Relaxed point defects in Sr3CaO4 (Pm-3m)

Each is one defect in a periodic cell, named by the atoms that it adds and removes. Nearby atoms may have rearranged, and its site needn't be the most stable one. Unless it was free, the lattice is the bulk crystal's, which may come from another functional.

One interstitial Mn atom (Ca8MnO32Sr24, charge +3, atomic moments summing to 3.8 μB), loosely relaxed in r2SCAN:
65
Lattice="10.1637 0 0 0 10.1637 0 0 0 10.1637" pbc="T T T"
Ca 5.139 0.038 0.021
Sr 7.64 2.552 0.006
O 7.633 5.077 0.007
O 5.057 7.612 0.016
Sr 2.557 7.669 0.016
O 2.598 0.203 0.124
O 0.156 1.976 0.052
Mn 1.292 0.998 1.182
O 0.125 0.165 2.35
O 2.347 2.183 2.335
Sr 7.65 0.015 2.547
Sr 5.108 2.531 2.532
O 7.599 2.558 2.545
Sr 2.526 5.122 2.53
O 5.051 5.051 2.541
O 10.157 5.153 2.462
O 7.661 7.652 2.529
Sr 7.596 5.124 2.553
O 2.552 7.57 2.559
Sr 5.15 7.565 2.557
Sr 0.011 7.665 2.555
O 5.199 10.153 2.553
Sr 9.999 2.761 2.741
Sr 2.883 9.92 2.908
O 7.621 0.017 5.064
Sr 2.531 2.533 5.112
O 10.154 2.543 5.132
O 5.06 2.56 5.054
Sr 7.598 2.567 5.122
O 2.511 5.058 5.052
Ca 5.074 5.069 5.064
O 7.649 5.087 5.079
O 0.003 7.631 5.061
Sr 7.619 7.62 5.082
O 5.064 7.678 5.075
Ca 0.007 0.017 5.209
Ca 10.147 5.133 5.153
Sr 2.542 7.574 5.16
O 2.47 10.157 5.207
Ca 5.19 10.156 5.173
O 10.104 10.128 7.546
O 5.053 0.024 7.605
Sr 7.533 0.003 7.55
Sr 0.009 2.543 7.637
O 2.554 2.57 7.587
Sr 5.125 2.57 7.579
O 0.003 5.072 7.64
Sr 2.545 5.135 7.585
Sr 7.624 5.088 7.619
Sr 5.074 7.629 7.623
O 7.626 7.643 7.637
Sr 10.15 7.58 7.558
Sr 2.537 0.022 7.661
O 7.653 2.539 7.652
O 5.074 5.089 7.658
O 2.525 7.656 7.666
Ca 9.72 9.884 9.799
Sr 2.781 2.823 9.971
Ca 5.173 5.141 10.143
O 10.128 7.627 10.135
O 7.501 10.142 10.123
O 5.161 2.579 10.152
O 2.432 5.181 10.161
Ca 10.163 5.31 10.162
Sr 7.54 7.58 10.157

One interstitial Mn atom (Ca8MnO32Sr24, charge +1, atomic moments summing to 3.7 μB), loosely relaxed in r2SCAN:
65
Lattice="10.1637 0 0 0 10.1637 0 0 0 10.1637" pbc="T T T"
Sr 7.673 2.518 0.034
O 5.142 2.556 0.03
Sr 2.681 2.693 0.042
O 7.575 5.03 0.019
Ca 0.04 5.11 0.038
O 2.523 5.148 0.031
Ca 5.098 5.097 0.033
Sr 7.47 7.479 0.031
O 5.028 7.563 0.018
Sr 2.52 7.681 0.037
O 2.606 0.105 0.112
Ca 5.087 0.055 0.052
O 0.1 2.453 0.097
Mn 0.838 0.708 0.796
Sr 7.675 0.035 2.519
O 0.029 5.146 2.54
Sr 0.039 7.683 2.511
O 7.663 7.659 2.529
O 5.156 0.034 2.557
O 0.111 0.104 2.56
O 2.64 2.633 2.633
Sr 5.154 2.593 2.586
O 7.698 2.572 2.569
Sr 2.584 5.144 2.585
O 5.117 5.123 2.557
Sr 7.649 5.102 2.569
Sr 5.109 7.647 2.567
O 2.576 7.69 2.576
Sr 2.716 0.039 2.719
Sr 0.051 2.682 2.67
O 7.561 0.025 5.03
O 0.02 7.579 5.022
Ca 0.05 0.045 5.081
Ca 5.105 0.034 5.104
O 0.029 2.556 5.14
Sr 2.585 2.598 5.144
O 5.116 2.563 5.12
Sr 7.647 2.576 5.099
Ca 0.051 5.093 5.096
O 2.516 5.126 5.12
Ca 5.137 5.114 5.114
O 7.611 5.108 5.104
Sr 2.573 7.65 5.108
O 5.104 7.622 5.1
Sr 7.644 7.645 5.063
O 2.539 0.038 5.16
O 10.105 10.101 7.402
Sr 7.47 0.035 7.473
Sr 0.029 7.469 7.466
O 5.03 0.023 7.568
Sr 5.107 2.573 7.648
O 0.018 5.022 7.604
Sr 2.571 5.108 7.648
O 5.102 5.104 7.628
Sr 7.641 5.066 7.641
Sr 5.061 7.641 7.64
Sr 2.523 0.037 7.681
Sr 0.039 2.511 7.676
O 7.664 2.531 7.658
O 2.574 2.576 7.689
O 2.525 7.663 7.662
O 7.677 7.685 7.679
Ca 9.46 9.488 9.46
O 10.094 7.418 10.09
O 7.41 10.11 10.108

One interstitial Mn atom (Ca8MnO32Sr24, charge -1, atomic moments summing to 3.3 μB), loosely relaxed in r2SCAN:
65
Lattice="10.1637 0 0 0 10.1637 0 0 0 10.1637" pbc="T T T"
Ca 5.093 0.042 0.043
O 5.064 2.571 0.024
Sr 7.647 2.574 0
O 2.549 5.128 0.043
Ca 5.053 5.073 0.026
Ca 0.035 5.153 0.029
O 5.021 7.61 0.011
O 2.697 0.029 0.092
Sr 2.49 2.585 0.066
Sr 2.509 7.653 0.061
Mn 1.118 0.086 1.146
O 5.245 0.027 2.519
Sr 7.704 0.035 2.512
Sr 0.065 2.588 2.49
O 7.69 2.572 2.538
O 0.041 5.129 2.546
Sr 7.659 5.103 2.534
Sr 0.061 7.648 2.51
O 7.676 7.651 2.514
Sr 5.156 2.595 2.562
Sr 2.59 5.12 2.59
O 5.127 5.113 2.56
O 2.629 7.649 2.626
Sr 5.126 7.627 2.558
O 0.083 0.036 2.731
O 2.664 2.634 2.661
Sr 2.899 0.072 2.895
O 7.577 0.018 5.042
Ca 0.033 5.072 5.048
O 0.014 7.609 5.019
Ca 0.044 0.04 5.095
O 5.119 2.538 5.112
O 0.031 2.581 5.061
Sr 7.664 2.569 5.068
O 2.573 5.109 5.128
Ca 5.112 5.107 5.107
O 7.59 5.097 5.067
Sr 2.561 7.629 5.124
Sr 7.641 7.633 5.051
O 5.102 7.652 5.099
O 2.538 0.024 5.244
Ca 5.157 0.038 5.162
Sr 2.57 2.599 5.153
O 10.16 5.082 7.45
O 10.1 10.152 7.442
Sr 7.499 0.022 7.5
Sr 10.16 7.528 7.493
O 5.04 0.025 7.58
O 7.618 2.54 7.616
Sr 0.002 2.578 7.644
O 5.072 5.103 7.587
Sr 7.615 5.082 7.612
Sr 5.052 7.633 7.64
O 7.609 7.65 7.608
Sr 2.51 0.032 7.704
O 2.539 2.567 7.688
Sr 5.07 2.569 7.661
Sr 2.539 5.1 7.661
O 2.516 7.647 7.676
Ca 9.596 9.735 9.59
O 10.011 7.465 10.006
O 10.099 2.945 10.094
O 7.446 10.143 10.099
O 7.458 5.076 10.155
Sr 7.497 7.525 10.158

One interstitial Mn atom (Ca8MnO32Sr24, charge -3, atomic moments summing to 2.4 μB), relaxed in r2SCAN:
65
Lattice="10.1637 0 0 0 10.1637 0 0 0 10.1637" pbc="T T T"
Ca 5.09 0.028 0.049
O 5.066 2.593 0.022
Sr 7.661 2.56 0.006
O 2.539 5.134 0.046
Ca 5.046 5.067 0.036
O 5.021 7.595 0.016
Sr 2.481 2.573 0.067
Ca 0.064 5.175 0.065
Sr 2.502 7.683 0.076
O 2.81 0.034 0.188
Mn 1.043 0.121 1.048
Sr 7.759 0.03 2.475
Sr 0.064 2.57 2.476
O 7.681 2.575 2.546
O 0.048 5.137 2.535
Sr 7.663 5.095 2.527
O 7.68 7.643 2.509
Sr 0.073 7.684 2.499
O 5.251 0.031 2.577
Sr 5.145 2.579 2.559
Sr 2.596 5.11 2.594
O 5.134 5.114 2.58
O 2.647 7.609 2.648
Sr 5.132 7.641 2.564
O 2.657 2.631 2.656
O 0.189 0.047 2.817
Sr 2.845 0.038 2.843
O 7.596 0.02 5.031
Ca 0.026 5.073 5.043
O 0.025 7.603 5.021
Sr 7.648 7.645 5.043
Ca 0.05 0.036 5.093
Ca 5.136 0.029 5.139
O 0.03 2.599 5.062
Sr 2.566 2.58 5.144
O 5.122 2.571 5.113
Sr 7.665 2.563 5.066
O 2.587 5.107 5.132
Ca 5.109 5.099 5.116
O 7.609 5.099 5.062
Sr 2.568 7.643 5.134
O 5.112 7.638 5.104
O 2.58 0.024 5.25
O 10.159 5.087 7.42
O 10.064 10.142 7.392
Sr 7.49 0.008 7.488
Sr 10.152 7.538 7.498
O 5.031 0.031 7.593
O 7.612 2.533 7.613
O 5.064 5.11 7.6
Sr 7.621 5.072 7.618
Sr 5.043 7.647 7.641
O 7.589 7.62 7.59
Sr 0.004 2.561 7.658
O 2.544 2.571 7.682
Sr 5.066 2.564 7.659
Sr 2.528 5.095 7.66
O 2.507 7.637 7.685
Sr 2.48 0.031 7.753
Ca 9.572 9.752 9.575
O 9.987 7.433 9.989
O 10.078 3.012 10.07
O 7.39 10.13 10.057
O 7.431 5.079 10.155
Sr 7.498 7.539 10.155

One interstitial Mn atom (Ca8MnO32Sr24, charge +5, atomic moments summing to 1.9 μB), loosely relaxed in r2SCAN:
65
Lattice="10.1637 0 0 0 10.1637 0 0 0 10.1637" pbc="T T T"
O 5.167 2.493 0.003
Sr 7.612 2.559 0
O 7.656 5.062 0.017
O 2.483 5.171 0.004
Sr 2.559 7.612 0.002
O 5.061 7.656 0.019
O 2.169 0.184 0.192
O 0.197 2.129 0.184
Mn 1.181 1.157 1.165
O 0.199 0.178 2.142
O 2.165 2.155 2.159
O 5.17 0.004 2.492
Sr 5.168 2.539 2.536
O 7.592 2.545 2.545
O 5.048 5.047 2.524
O 0.004 5.169 2.495
Sr 2.54 5.162 2.537
O 2.547 7.585 2.548
O 7.669 7.667 2.53
Sr 7.612 0.001 2.558
Sr 7.576 5.154 2.557
Sr 0.002 7.613 2.555
Sr 5.158 7.573 2.559
Sr 9.896 2.872 2.867
Sr 2.878 9.886 2.882
O 5.048 2.522 5.045
O 2.523 5.048 5.046
O 7.657 0.018 5.061
Ca 5.069 5.065 5.068
O 7.681 5.075 5.073
Sr 7.623 7.622 5.09
O 0.019 7.66 5.058
O 5.074 7.686 5.073
O 2.486 0.003 5.171
O 0.004 2.497 5.166
Sr 2.54 2.539 5.168
Sr 7.576 2.56 5.154
Ca 10.147 5.175 5.177
Sr 2.561 7.571 5.159
Ca 5.181 10.147 5.179
Ca 10.149 10.149 5.281
Sr 10.158 7.549 7.549
Sr 2.559 0.005 7.612
O 2.547 2.548 7.589
Sr 0.003 2.557 7.614
Sr 5.157 2.562 7.573
Sr 7.622 5.09 7.622
Sr 2.559 5.156 7.574
Sr 5.089 7.622 7.623
O 7.646 7.649 7.648
O 10.138 10.136 7.583
Sr 7.551 10.161 7.552
O 5.061 0.019 7.658
O 7.669 2.531 7.667
O 0.017 5.061 7.659
O 5.073 5.075 7.686
O 2.529 7.67 7.669
Ca 9.767 9.773 9.768
Sr 2.871 2.88 9.89
Ca 5.181 5.175 10.147
Ca 10.15 5.28 10.149
O 10.138 7.585 10.136
O 7.584 10.138 10.139
Sr 7.55 7.551 10.16
Ca 5.282 10.149 10.15

One interstitial Mn atom (Ca8MnO32Sr24, charge -2, atomic moments summing to 2 μB), loosely relaxed in r2SCAN:
65
Lattice="10.1637 0 0 0 10.1637 0 0 0 10.1637" pbc="T T T"
Ca 5.09 0.031 0.049
O 5.068 2.603 0.028
Sr 7.67 2.553 0.007
O 2.548 5.141 0.049
Ca 5.046 5.064 0.033
O 5.02 7.603 0.021
Sr 2.481 2.578 0.065
Ca 0.069 5.173 0.07
Sr 2.501 7.688 0.072
O 2.799 0.047 0.177
Mn 1.023 0.143 1.033
Sr 7.753 0.032 2.478
Sr 0.065 2.578 2.481
O 7.682 2.574 2.546
O 0.051 5.142 2.545
Sr 7.669 5.094 2.53
O 7.679 7.645 2.506
Sr 0.071 7.69 2.5
O 5.239 0.028 2.566
Sr 5.148 2.577 2.563
Sr 2.6 5.109 2.599
O 5.135 5.111 2.576
O 2.646 7.61 2.645
Sr 5.133 7.639 2.568
O 2.658 2.627 2.654
Sr 2.835 0.029 2.832
O 0.181 0.057 2.808
O 7.582 0.021 5.036
Ca 0.029 5.067 5.045
O 0.025 7.598 5.021
Sr 7.65 7.646 5.039
Ca 0.053 0.039 5.09
Ca 5.137 0.037 5.134
O 0.028 2.597 5.07
Sr 2.562 2.58 5.143
O 5.12 2.564 5.12
Sr 7.667 2.562 5.062
O 2.588 5.11 5.134
Ca 5.108 5.102 5.109
O 7.599 5.101 5.068
Sr 2.568 7.641 5.131
O 5.112 7.653 5.109
O 2.576 0.028 5.238
O 10.163 5.084 7.42
O 10.062 10.138 7.388
Sr 7.49 0.02 7.491
Sr 10.154 7.531 7.492
O 5.032 0.022 7.575
O 7.62 2.534 7.616
O 5.069 5.103 7.584
Sr 7.626 5.072 7.626
Sr 5.043 7.642 7.648
O 7.599 7.634 7.597
Sr 2.478 0.031 7.747
Sr 0.01 2.56 7.672
O 2.549 2.571 7.681
Sr 5.067 2.561 7.669
Sr 2.531 5.093 7.667
O 2.508 7.641 7.681
Ca 9.565 9.699 9.566
O 9.997 7.424 9.998
O 10.095 3.015 10.094
O 7.387 10.128 10.057
O 7.426 5.078 10.161
Sr 7.492 7.527 10.154

One interstitial Mn atom (Ca8MnO32Sr24, atomic moments summing to 2.9 μB), loosely relaxed in r2SCAN:
65
Lattice="10.1637 0 0 0 10.1637 0 0 0 10.1637" pbc="T T T"
O 5.07 2.583 0.023
Sr 7.662 2.566 0.003
O 2.559 5.136 0.041
Ca 5.056 5.059 0.05
O 5.02 7.626 0.009
Sr 2.51 7.656 0.049
O 2.676 0.047 0.086
Ca 5.098 0.035 0.057
Sr 2.501 2.595 0.063
Ca 0.046 5.148 0.055
Mn 1.089 0.117 1.125
O 5.237 0.027 2.496
Sr 7.701 0.034 2.512
Sr 0.06 2.596 2.502
O 7.688 2.571 2.54
O 0.045 5.131 2.547
O 5.124 5.116 2.537
Sr 7.663 5.102 2.541
Sr 0.049 7.648 2.52
O 7.667 7.653 2.515
Sr 5.158 2.6 2.562
Sr 2.594 5.125 2.59
Sr 5.121 7.633 2.556
O 2.611 7.676 2.609
O 0.087 0.045 2.725
O 2.656 2.629 2.656
Sr 2.895 0.075 2.888
O 7.57 0.019 5.045
O 0.015 7.585 5.023
Sr 7.647 7.634 5.05
Ca 0.051 0.06 5.095
O 5.109 2.49 5.108
O 0.026 2.571 5.069
Sr 7.659 2.573 5.066
Ca 0.034 5.074 5.056
O 2.585 5.115 5.12
Ca 5.112 5.124 5.122
O 7.573 5.1 5.073
Sr 2.56 7.631 5.118
O 5.1 7.647 5.094
O 2.54 0.026 5.236
Ca 5.159 0.049 5.183
Sr 2.566 2.603 5.157
O -0.001 5.072 7.434
O 10.104 10.147 7.44
Sr 7.501 0.033 7.499
Sr 0 7.51 7.49
O 5.045 0.023 7.57
O 7.624 2.542 7.621
O 5.076 5.104 7.552
Sr 7.619 5.08 7.62
Sr 5.051 7.635 7.645
O 7.623 7.667 7.622
Sr 2.512 0.029 7.699
Sr 0.007 2.575 7.657
O 2.542 2.567 7.689
Sr 5.07 2.577 7.665
Sr 2.541 5.098 7.665
O 2.517 7.65 7.665
Ca 9.581 9.663 9.572
O 10.024 7.449 10.021
O 10.127 2.943 10.12
O 7.447 10.142 10.094
O 7.45 5.072 10.16
Sr 7.489 7.509 10.161

One interstitial Mn atom (Ca8MnO32Sr24, charge +2, atomic moments summing to 4.7 μB), loosely relaxed in r2SCAN:
65
Lattice="10.1637 0 0 0 10.1637 0 0 0 10.1637" pbc="T T T"
Ca 5.12 0.018 0.033
Sr 7.64 2.553 0.005
O 7.638 5.079 -0.001
Ca 0.002 5.261 0
O 5.066 7.592 0.01
Sr 2.548 7.669 0.022
O 2.619 0.076 0.126
O 0.069 2.154 0.067
Mn 1.234 1.004 1.232
O 2.379 2.339 2.378
Sr 7.665 0.014 2.544
Sr 5.091 2.542 2.528
O 7.589 2.562 2.548
Sr 2.533 5.086 2.529
O 5.065 5.065 2.495
Sr 7.602 5.123 2.545
O 10.156 5.148 2.468
O 7.655 7.644 2.529
Sr 0.021 7.667 2.546
O 5.194 10.159 2.535
O 0.128 0.076 2.617
O 2.569 7.567 2.57
Sr 5.143 7.578 2.551
Sr 10.005 2.755 2.727
Sr 2.855 9.952 2.853
Ca 0.036 0.012 5.117
O 7.596 0.022 5.062
Sr 2.53 2.539 5.091
O 5.058 2.557 5.056
Sr 7.592 2.567 5.113
O 10.147 2.586 5.135
Ca 0 5.121 5.137
O 2.489 5.064 5.061
Ca 5.093 5.067 5.088
O 7.598 5.092 5.074
O 0.011 7.601 5.064
Sr 2.554 7.574 5.144
O 5.075 7.648 5.074
Sr 7.628 7.629 5.076
O 2.532 10.156 5.193
Ca 5.166 10.152 5.162
Sr 7.545 0.009 7.544
O 10.12 10.14 7.535
O 5.064 0.022 7.596
O 7.643 2.543 7.641
Sr 0.007 2.553 7.64
O 2.55 2.563 7.588
Sr 5.115 2.569 7.589
O 0.002 5.08 7.638
Sr 2.549 5.123 7.598
O 5.077 5.093 7.606
Sr 7.621 5.092 7.618
Sr 5.076 7.63 7.627
O 7.63 7.645 7.629
Sr 10.159 7.587 7.555
Sr 2.544 0.014 7.664
O 2.53 7.645 7.655
Ca 9.776 9.935 9.772
Sr 2.727 2.757 10.004
O 5.135 2.571 10.145
O 10.125 7.635 10.123
O 7.54 10.14 10.119
O 2.47 5.149 10.152
Ca 5.137 5.123 10.159
Sr 7.556 7.587 10.158

One interstitial Mn atom (Ca8MnO32Sr24, charge +4, atomic moments summing to 2.8 μB), loosely relaxed in r2SCAN:
65
Lattice="10.1637 0 0 0 10.1637 0 0 0 10.1637" pbc="T T T"
Ca 5.173 0.017 0.024
Sr 7.632 2.553 0.006
O 7.636 5.069 0.015
O 2.432 5.193 0.003
O 5.05 7.634 0.023
Sr 2.55 7.651 0.018
O 0.16 2.049 0.148
O 2.573 0.215 0.224
Mn 1.31 1.092 1.106
O 0.157 0.139 2.063
O 2.305 2.16 2.167
Sr 5.131 2.528 2.528
O 7.599 2.549 2.55
O 5.049 5.043 2.546
Sr 2.533 5.142 2.534
O 10.16 5.139 2.477
O 7.666 7.655 2.534
O 5.187 10.156 2.547
Sr 7.634 0.004 2.556
Sr 7.593 5.131 2.563
Sr 0.007 7.634 2.551
O 2.549 7.571 2.563
Sr 5.152 7.565 2.563
Sr 9.96 2.776 2.773
Sr 2.871 9.897 2.902
O 5.05 2.556 5.043
O 7.633 0.018 5.071
Sr 2.533 2.533 5.144
O 10.16 2.516 5.139
Sr 7.595 2.562 5.133
O 2.501 5.052 5.05
Ca 5.075 5.05 5.061
O 7.64 5.082 5.081
Sr 7.62 7.619 5.091
O 0.003 7.651 5.062
O 5.061 7.708 5.075
O 2.419 0.007 5.197
Ca 10.142 5.141 5.161
Sr 2.542 7.577 5.163
Ca 5.199 10.143 5.169
Ca 10.155 10.154 5.294
O 5.053 0.024 7.621
Sr 0.006 2.549 7.635
O 2.548 2.56 7.574
Sr 5.149 2.562 7.569
O 0.003 5.064 7.636
Sr 7.617 5.091 7.621
Sr 2.542 5.158 7.578
Sr 5.077 7.626 7.625
O 7.631 7.645 7.646
Sr 10.149 7.57 7.568
O 10.119 10.138 7.604
Sr 7.535 10.161 7.566
Sr 2.553 0.015 7.652
O 7.665 2.534 7.658
O 5.061 5.078 7.682
O 2.524 7.667 7.671
Ca 9.698 9.834 9.834
Sr 2.86 2.89 9.902
Ca 5.201 5.164 10.145
O 10.118 7.603 10.137
O 7.501 10.137 10.138
O 5.183 2.575 10.156
Ca 10.158 5.294 10.161
Sr 7.531 7.563 10.162
